Relaxed point defects in Hf7SiO16 (P1)

Each is one defect in a periodic cell, named by the atoms that it adds and removes. Nearby atoms may have rearranged, and its site needn't be the most stable one. Unless it was free, the lattice is the bulk crystal's, which may come from another functional.

One interstitial N atom (Hf28NO64Si4, net moment 1 μB), relaxed in r2SCAN with the lattice free:
97
Lattice="-6.8835 7.3682 0.0276 -7.7633 -7.3522 0.0503 22.9209 0.8897 9.906" pbc="T T T"
Hf 0.024 -0.026 0.032
Si -11.075 0.539 0.087
O -5.748 -3.391 0.907
O -4.036 -1.064 0.858
O -1.81 0.296 0.942
O -9.325 0.42 0.907
O -0.094 2.273 0.886
O -5.251 3.944 0.868
O -11.349 -1 0.999
O -7.454 2.315 0.984
O -3.964 1.61 1.217
O -4.399 -5.601 1.302
O -0.472 -1.861 1.289
O -7.875 -1.848 1.31
O -2.196 3.853 1.292
O -2.663 -3.463 1.414
O -6.308 0.121 1.668
O 1.134 0.135 1.708
Hf -2.378 -1.409 2.153
Hf -1.864 1.934 2.239
Hf -5.762 2.084 2.183
Hf 1.532 2.159 2.194
Hf -1.939 5.967 2.175
Hf -2.296 -5.33 2.32
Hf -5.782 -1.753 2.295
Hf 1.618 -1.779 2.259
O 1.023 -3.55 3.24
O 4.942 0.265 3.344
O 1.346 3.865 3.271
O 3.293 -2.082 3.369
O -4.084 -2.039 3.385
O -2.422 0.233 3.375
O -0.254 1.799 3.436
O -0.671 -5.454 3.524
O 5.507 -2.54 3.835
O 1.78 -6.232 3.878
O -1.807 -2.477 3.886
O 0.597 -1.172 3.942
O 2.213 1.195 3.917
O 0.968 6.249 3.939
O -2.863 2.734 4.024
O 4.451 2.822 4.011
Si 4.002 -3.067 4.66
Si 4.405 4.434 4.694
Hf -0.089 -3.031 4.808
Hf 7.201 -2.926 4.869
Hf 0.461 0.57 4.894
Hf 7.799 0.612 4.898
Hf 3.421 -6.528 4.981
Hf 3.885 0.925 4.981
O 2.59 -3.048 5.655
O 11.327 -1.135 5.664
O 2.906 4.296 5.674
O 7.427 -4.691 5.945
O 4.036 -0.913 5.877
O 13.379 0.602 5.98
O 6.083 0.726 6.019
O 7.959 2.673 5.979
O 5.657 4.081 6.049
O 5.22 -3.259 6.058
O 9.351 0.423 6.284
O 7.937 5.664 6.31
O 7.443 -1.568 6.399
O 1.932 0.459 6.35
O 11.359 1.995 6.586
O 4.019 2.054 6.644
Hf 9.544 -1.524 7.037
Hf 10.018 5.842 6.99
Hf 12.933 -1.357 7.06
Hf 13.331 2.371 7.118
Hf 9.048 -4.966 7.319
Hf 5.557 -1.046 7.271
Hf 6.05 2.387 7.286
Hf 9.535 2.368 7.389
O 11.201 -1.706 8.208
O 9.449 4.14 8.238
O 11.612 5.638 8.198
O 9.003 -3.202 8.262
O 14.989 1.997 8.296
O 7.747 1.882 8.352
O 13.511 -2.827 8.518
O 5.335 0.498 8.562
O 12.55 0.51 8.568
O 13.936 5.022 8.749
O 16.039 -0.826 8.792
O 8.588 -0.738 8.813
N 13.675 -0.238 8.753
O 11.828 -4.632 8.952
O 12.4 2.825 8.951
O 17.455 1.435 9.083
O 10.261 1.515 9.229
Hf 15.125 -2.446 9.708
Si 19.03 1.256 9.725
Hf 11.619 -2.87 9.789
Hf 12.06 4.583 9.827
Hf 15.641 4.921 9.757
Hf 15.469 0.808 9.86
